Relaxed crystal structures

Rh2Si2Se (P63/mmc), relaxed in r2SCAN+rVV10:
{"group": "P6_3/mmc", "cell": {"a": 3.726, "c": 13.271}, "sites": [["Rh", "4f", "1/3", "2/3", 0.1265], ["Si", "4f", "1/3", "2/3", 0.5522], ["Se", "2b", 0, 0, 0.25]]}

Rh2Si2Se (Pnma), relaxed in r2SCAN+rVV10:
{"group": "Pnma", "cell": {"a": 15.872, "b": 3.232, "c": 6.117}, "sites": [["Rh", "4c", -0.0093, 0.25, 0.3035], ["Rh", "4c", 0.1667, 0.25, 0.2105], ["Si", "4c", 0.1091, 0.25, 0.5689], ["Si", "4c", 0.0606, 0.75, 0.0642], ["Se", "4c", 0.2258, 0.25, 0.8246]]}

RhSiSe (P21/c), no spin, relaxed in r2SCAN+rVV10:
{"group": "P2_1/c", "cell": {"a": 6.074, "b": 6.029, "c": 6.079, "beta": 113.56}, "sites": [["Rh", "4e", 0.28, 0.0095, 0.2903], ["Si", "4e", 0.3488, 0.3625, 0.1763], ["Se", "4e", 0.1615, 0.6161, 0.3555]]}

Rh2Si2Se (Pbcn), relaxed in r2SCAN+rVV10:
{"group": "Pbcn", "cell": {"a": 8.849, "b": 5.917, "c": 6.21}, "sites": [["Rh", "8d", 0.0946, 0.2946, 0.0714], ["Si", "8d", 0.1944, 0.3868, 0.4112], ["Se", "4c", 0, 0.9273, 0.25]]}

Rh2Si2Se (P-4m2), no spin, relaxed in r2SCAN+rVV10:
{"group": "P-4m2", "cell": {"a": 3.734, "c": 6.302}, "sites": [["Rh", "2g", 0, 0.5, 0.2299], ["Si", "1a", 0, 0, 0], ["Si", "1b", 0.5, 0.5, 0], ["Se", "1d", 0, 0, 0.5]]}

Rh2Si2Se (P21/c), relaxed in r2SCAN+rVV10:
{"group": "P2_1/c", "cell": {"a": 9.003, "b": 6.289, "c": 6.003, "beta": 93.68}, "sites": [["Rh", "4e", 0.1745, 0.0294, 0.2088], ["Rh", "4e", 0.4274, 0.1942, 0.5052], ["Si", "4e", 0.1879, 0.3717, 0.08], ["Si", "4e", 0.4396, 0.9626, 0.1895], ["Se", "4e", 0.1064, 0.6317, 0.3199]]}

Rh2Si2Se (P21), relaxed in r2SCAN+rVV10:
{"group": "P2_1", "cell": {"a": 31.437, "b": 6.112, "c": 6.531, "beta": 90.06}, "sites": [["Si", "2a", 0.012, 0.5639, 0.6244], ["Si", "2a", 0.0121, 0.5645, 0.1255], ["Rh", "2a", 0.042, 0.1981, 0.6249], ["Rh", "2a", 0.0423, 0.1991, 0.126], ["Rh", "2a", 0.0452, 0.7977, 0.8756], ["Rh", "2a", 0.0457, 0.7971, 0.3749], ["Si", "2a", 0.0742, 0.4341, 0.8756], ["Si", "2a", 0.0757, 0.4326, 0.3757], ["Si", "2a", 0.0997, 0.9312, 0.6247], ["Si", "2a", 0.0997, 0.9341, 0.1269], ["Rh", "2a", 0.1283, 0.2966, 0.6313], ["Rh", "2a", 0.129, 0.2991, 0.1209], ["Rh", "2a", 0.134, 0.6989, 0.8773], ["Rh", "2a", 0.135, 0.6976, 0.3741], ["Si", "2a", 0.1622, 0.0601, 0.8787], ["Si", "2a", 0.1622, 0.0697, 0.3744], ["Si", "2a", 0.184, 0.565, 0.6301], ["Si", "2a", 0.1858, 0.5724, 0.1219], ["Rh", "2a", 0.2153, 0.2106, 0.6487], ["Rh", "2a", 0.2169, 0.2163, 0.1001], ["Se", "2a", 0.241, 0.8265, 0.6287], ["Se", "2a", 0.2465, 0.8254, 0.1195], ["Si", "2a", 0.2677, 0.3487, 0.8677], ["Se", "2a", 0.2662, 0.3269, 0.3795], ["Rh", "2a", 0.2988, 0.6977, 0.8421], ["Rh", "2a", 0.2971, 0.7164, 0.4038], ["Se", "2a", 0.3276, 0.096, 0.866], ["Si", "2a", 0.3251, 0.0729, 0.3851], ["Si", "2a", 0.3512, 0.5684, 0.6141], ["Se", "2a", 0.3472, 0.5966, 0.1291], ["Rh", "2a", 0.3767, 0.203, 0.1571], ["Rh", "2a", 0.3799, 0.2209, 0.5904], ["Se", "2a", 0.409, 0.8273, 0.6172], ["Si", "2a", 0.4063, 0.8536, 0.1355], ["Se", "2a", 0.4288, 0.3285, 0.8819], ["Si", "2a", 0.4315, 0.3513, 0.3623], ["Rh", "2a", 0.458, 0.7221, 0.9082], ["Rh", "2a", 0.4607, 0.7018, 0.341], ["Si", "2a", 0.4874, 0.0725, 0.8868], ["Se", "2a", 0.4901, 0.0953, 0.3676]]}

Rh2Si2Se (P21), relaxed in r2SCAN+rVV10:
{"group": "P2_1", "cell": {"a": 35.178, "b": 6.254, "c": 6.334, "beta": 92.54}, "sites": [["Si", "2a", 0.0106, 0.565, 0.6276], ["Si", "2a", 0.0106, 0.565, 0.1276], ["Rh", "2a", 0.0388, 0.2062, 0.6345], ["Rh", "2a", 0.0388, 0.2062, 0.1346], ["Rh", "2a", 0.0398, 0.8026, 0.8848], ["Rh", "2a", 0.0398, 0.8026, 0.3848], ["Si", "2a", 0.0676, 0.4433, 0.8916], ["Si", "2a", 0.0676, 0.4433, 0.3916], ["Si", "2a", 0.0888, 0.943, 0.6469], ["Si", "2a", 0.0888, 0.943, 0.1468], ["Rh", "2a", 0.1175, 0.3018, 0.654], ["Rh", "2a", 0.1175, 0.3018, 0.1538], ["Rh", "2a", 0.1182, 0.7051, 0.9041], ["Rh", "2a", 0.1182, 0.7052, 0.4041], ["Si", "2a", 0.1458, 0.0654, 0.9109], ["Si", "2a", 0.1456, 0.0654, 0.4108], ["Si", "2a", 0.1668, 0.566, 0.6665], ["Si", "2a", 0.1668, 0.566, 0.1656], ["Rh", "2a", 0.1964, 0.2059, 0.6729], ["Rh", "2a", 0.1964, 0.2059, 0.1738], ["Rh", "2a", 0.1966, 0.8039, 0.9234], ["Rh", "2a", 0.1964, 0.8041, 0.4233], ["Si", "2a", 0.2234, 0.4434, 0.93], ["Si", "2a", 0.2227, 0.4459, 0.4298], ["Si", "2a", 0.2438, 0.9356, 0.6849], ["Si", "2a", 0.2438, 0.9356, 0.1851], ["Rh", "2a", 0.2747, 0.3179, 0.6861], ["Rh", "2a", 0.2747, 0.3179, 0.1991], ["Rh", "2a", 0.2757, 0.7023, 0.9429], ["Rh", "2a", 0.276, 0.7073, 0.4429], ["Se", "2a", 0.3044, 0.0748, 0.9499], ["Se", "2a", 0.3061, 0.0676, 0.4504], ["Se", "2a", 0.3264, 0.5687, 0.7089], ["Se", "2a", 0.3264, 0.5686, 0.2018], ["Si", "2a", 0.4365, 0.0771, 0.2327], ["Si", "2a", 0.4365, 0.0771, 0.733], ["Se", "2a", 0.4679, 0.2843, -0.0094], ["Se", "2a", 0.4044, -0.1258, -0.025], ["Se", "2a", 0.468, -0.1295, 0.4906], ["Se", "2a", 0.4041, 0.2788, 0.4749]]}

Rh2Si2Se (P-1), relaxed in r2SCAN+rVV10:
{"group": "P-1", "cell": {"a": 5.558, "b": 5.979, "c": 31.733, "alpha": 92.68, "beta": 85.11, "gamma": 90}, "sites": [["Si", "2i", 0.1796, 0.1276, 0.0109], ["Si", "2i", 0.18, 0.6278, 0.011], ["Rh", "2i", 0.4789, 0.3848, 0.0412], ["Rh", "2i", 0.4787, 0.8857, 0.0413], ["Rh", "2i", -0.0307, 0.39, 0.0607], ["Rh", "2i", -0.0307, 0.8901, 0.0607], ["Si", "2i", 0.6423, 0.1477, 0.0913], ["Si", "2i", 0.6405, 0.6476, 0.0909], ["Si", "2i", 0.2596, 0.4013, 0.1128], ["Si", "2i", 0.2597, 0.9048, 0.1128], ["Rh", "2i", -0.0682, 0.1608, 0.1441], ["Rh", "2i", -0.0673, 0.6606, 0.1431], ["Rh", "2i", 0.4235, 0.1655, 0.1628], ["Rh", "2i", 0.4233, 0.6653, 0.1621], ["Si", "2i", 0.7149, 0.4251, 0.1934], ["Si", "2i", 0.7149, 0.921, 0.1934], ["Si", "2i", 0.0906, 0.1789, 0.2167], ["Si", "2i", 0.0835, 0.678, 0.2132], ["Rh", "2i", 0.3735, 0.4397, 0.2442], ["Rh", "2i", 0.3735, 0.9317, 0.2441], ["Rh", "2i", -0.1338, 0.4387, 0.2611], ["Rh", "2i", -0.1338, 0.9412, 0.2611], ["Se", "2i", 0.5469, 0.199, 0.2975], ["Se", "2i", 0.1526, 0.6999, 0.3009], ["Se", "2i", 0.0821, 0.2203, 0.3813], ["Se", "2i", 0.5362, 0.7204, 0.3816], ["Si", "2i", 0.2898, -0.0201, 0.4196], ["Si", "2i", 0.2898, 0.4797, 0.4196], ["Se", "2i", 0.4929, 0.2394, 0.4582], ["Se", "2i", 0.0483, 0.7394, 0.458]]}

Rh2Si2Se (P21), relaxed in r2SCAN+rVV10:
{"group": "P2_1", "cell": {"a": 35.249, "b": 6.141, "c": 6.543, "beta": 92.04}, "sites": [["Si", "2a", 0.0107, 0.5633, 0.6271], ["Si", "2a", 0.0107, 0.5635, 0.1271], ["Rh", "2a", 0.0383, 0.1997, 0.6323], ["Rh", "2a", 0.0384, 0.1999, 0.1324], ["Rh", "2a", 0.0397, 0.7968, 0.8825], ["Rh", "2a", 0.0397, 0.7968, 0.3827], ["Si", "2a", 0.067, 0.4328, 0.8877], ["Si", "2a", 0.0671, 0.4328, 0.388], ["Si", "2a", 0.0885, 0.9324, 0.642], ["Si", "2a", 0.0885, 0.9324, 0.142], ["Rh", "2a", 0.1164, 0.2961, 0.6473], ["Rh", "2a", 0.1165, 0.2958, 0.1474], ["Rh", "2a", 0.1176, 0.6985, 0.8978], ["Rh", "2a", 0.1177, 0.6985, 0.3973], ["Si", "2a", 0.1445, 0.0637, 0.9028], ["Si", "2a", 0.1445, 0.0636, 0.4026], ["Si", "2a", 0.1659, 0.565, 0.6567], ["Si", "2a", 0.166, 0.5635, 0.1569], ["Rh", "2a", 0.1946, 0.2001, 0.6622], ["Rh", "2a", 0.195, 0.1988, 0.1625], ["Rh", "2a", 0.1955, 0.7989, 0.9132], ["Rh", "2a", 0.1955, 0.7987, 0.4118], ["Si", "2a", 0.221, 0.4334, 0.9176], ["Si", "2a", 0.2212, 0.4331, 0.4172], ["Si", "2a", 0.2417, 0.9294, 0.6714], ["Si", "2a", 0.2425, 0.9214, 0.1714], ["Rh", "2a", 0.2726, 0.307, 0.6784], ["Rh", "2a", 0.2727, 0.3089, 0.1758], ["Rh", "2a", 0.2741, 0.6949, 0.9199], ["Rh", "2a", 0.2741, 0.6946, 0.4351], ["Se", "2a", 0.3033, 0.067, 0.9334], ["Se", "2a", 0.3032, 0.0691, 0.4326], ["Se", "2a", 0.3237, 0.5648, 0.6867], ["Se", "2a", 0.3218, 0.5746, 0.1873], ["Si", "2a", 0.4382, 0.0491, 0.2411], ["Si", "2a", 0.4374, 0.5495, 0.2415], ["Se", "2a", 0.4705, 0.301, 0.4422], ["Se", "2a", 0.404, 0.2967, 0.0452], ["Se", "2a", 0.469, 0.7973, 0.0445], ["Se", "2a", 0.4062, 0.8024, 0.4348]]}

Rh2Si2Se (P21/m), relaxed in r2SCAN+rVV10:
{"group": "P2_1/m", "cell": {"a": 65.106, "b": 3.337, "c": 6.12, "beta": 88.94}, "sites": [["Rh", "2e", 0.9996, 0.25, 0.2983], ["Si", "2e", 0.0151, 0.75, 0.0655], ["Si", "2e", 0.0268, 0.25, 0.5633], ["Rh", "2e", 0.0416, 0.25, 0.1937], ["Rh", "2e", 0.0423, 0.75, 0.7899], ["Si", "2e", 0.0571, 0.75, 0.4203], ["Si", "2e", 0.0688, 0.25, 0.918], ["Rh", "2e", 0.0835, 0.25, 0.2817], ["Rh", "2e", 0.0843, 0.75, 0.6854], ["Si", "2e", 0.0991, 0.75, 0.049], ["Si", "2e", 0.1107, 0.25, 0.5467], ["Rh", "2e", 0.1255, 0.25, 0.1773], ["Rh", "2e", 0.1262, 0.75, 0.7731], ["Si", "2e", 0.1411, 0.75, 0.4037], ["Si", "2e", 0.1527, 0.25, 0.9016], ["Rh", "2e", 0.1675, 0.25, 0.2649], ["Rh", "2e", 0.1682, 0.75, 0.6686], ["Si", "2e", 0.183, 0.75, 0.0323], ["Si", "2e", 0.1946, 0.25, 0.5303], ["Rh", "2e", 0.2095, 0.25, 0.1611], ["Rh", "2e", 0.2101, 0.75, 0.7579], ["Si", "2e", 0.2247, 0.75, 0.3876], ["Si", "2e", 0.2363, 0.25, 0.8855], ["Rh", "2e", 0.2516, 0.25, 0.2497], ["Rh", "2e", 0.252, 0.75, 0.6504], ["Si", "2e", 0.2659, 0.75, 0.015], ["Si", "2e", 0.2772, 0.25, 0.5214], ["Rh", "2e", 0.2935, 0.25, 0.1308], ["Rh", "2e", 0.2945, 0.75, 0.7446], ["Se", "2e", 0.3095, 0.75, 0.3652], ["Se", "2e", 0.3207, 0.25, 0.8647], ["Se", "2e", 0.3578, 0.25, 0.358], ["Si", "2e", 0.3782, 0.75, 0.4785], ["Se", "2e", 0.3766, 0.75, 0.853], ["Si", "2e", 0.4093, 0.75, -0.0284], ["Se", "2e", 0.4109, 0.75, 0.3462], ["Se", "2e", 0.4297, 0.25, 0.8445], ["Se", "2e", 0.4787, 0.25, 0.5737], ["Se", "2e", 0.4762, 0.75, 0.0872], ["Rh", "2e", 0.4999, 0.25, 0.2326]]}

Rh2Si2Se (P-3m1), relaxed in r2SCAN+rVV10:
{"group": "P-3m1", "cell": {"a": 3.665, "c": 6.949}, "sites": [["Rh", "2d", "1/3", "2/3", 0.2565], ["Si", "2d", "1/3", "2/3", 0.599], ["Se", "1a", 0, 0, 0]]}

Rh2Si2Se (P2/m), relaxed in r2SCAN+rVV10:
{"group": "P2/m", "cell": {"a": 6.105, "b": 3.363, "c": 32.421, "beta": 91.34}, "sites": [["Rh", "2m", 0.0218, 0, 0.2053], ["Rh", "2m", 0.0307, 0, 0.3733], ["Rh", "2m", 0.0551, 0, 0.5428], ["Rh", "2m", 0.0787, 0, 0.7109], ["Rh", "2n", 0.4079, 0.5, 0.2035], ["Rh", "2n", 0.4346, 0.5, 0.3735], ["Rh", "2n", 0.4663, 0.5, 0.5415], ["Rh", "2n", 0.4794, 0.5, 0.7112], ["Si", "2m", 0.2945, 0, 0.3198], ["Si", "2m", 0.3011, 0, 0.4871], ["Si", "2m", 0.3339, 0, 0.5973], ["Si", "2m", 0.364, 0, 0.7618], ["Si", "2n", 0.1489, 0.5, 0.2608], ["Si", "2n", 0.1627, 0.5, 0.4261], ["Si", "2n", 0.2016, 0.5, 0.657], ["Si", "2n", 0.3706, 0.5, 0.9618], ["Se", "2m", 0.2363, 0, 0.922], ["Se", "2m", 0.2769, 0, 0.1507], ["Se", "2n", 0.2182, 0.5, 0.8266], ["Se", "2n", 0.26, 0.5, 0.0284]]}
